Relaxed crystal structures

GdGaCl (P-3m1), relaxed in r2SCAN+rVV10:
{"group": "P-3m1", "cell": {"a": 4.08, "c": 10.142}, "sites": [["Gd", "2c", 0, 0, 0.2054], ["Ga", "2d", "1/3", "2/3", 0.033], ["Cl", "2d", "1/3", "2/3", 0.6389]]}

TaSeS (P-3m1), relaxed in r2SCAN+rVV10:
{"group": "P-3m1", "cell": {"a": 3.392, "c": 12.591}, "sites": [["Ta", "2c", 0, 0, 0.2643], ["Se", "2d", "1/3", "2/3", 0.1284], ["S", "2d", "1/3", "2/3", 0.3837]]}

TaCS (P-3m1), relaxed in r2SCAN+rVV10:
{"group": "P-3m1", "cell": {"a": 3.245, "c": 10.037}, "sites": [["C", "2c", 0, 0, 0.0692], ["Ta", "2d", "1/3", "2/3", 0.1882], ["S", "2d", "1/3", "2/3", 0.6536]]}

HfCS (P-3m1), relaxed in r2SCAN+rVV10:
{"group": "P-3m1", "cell": {"a": 3.435, "c": 10.071}, "sites": [["C", "2c", 0, 0, 0.0661], ["Hf", "2d", "1/3", "2/3", 0.1923], ["S", "2d", "1/3", "2/3", 0.6538]]}

Ta2S (P-3m1), relaxed in r2SCAN+rVV10:
{"group": "P-3m1", "cell": {"a": 3.142, "c": 13.066}, "sites": [["Ta", "2c", 0, 0, 0.2639], ["Ta", "2d", "1/3", "2/3", 0.0879], ["S", "2d", "1/3", "2/3", 0.6133]]}

TaBS (R-3m), relaxed in r2SCAN+rVV10:
{"group": "R-3m", "cell": {"a": 3.196, "c": 28.48}, "sites": [["Ta", "6c", 0, 0, 0.0551], ["B", "6c", 0, 0, 0.3337], ["S", "6c", 0, 0, 0.2211]]}

TaBS (Cmcm), relaxed in r2SCAN+rVV10:
{"group": "Cmcm", "cell": {"a": 3.163, "b": 16.896, "c": 3.058}, "sites": [["Ta", "4c", 0, 0.0829, 0.25], ["B", "4c", 0, 0.4819, 0.25], ["S", "4c", 0, 0.3311, 0.25]]}
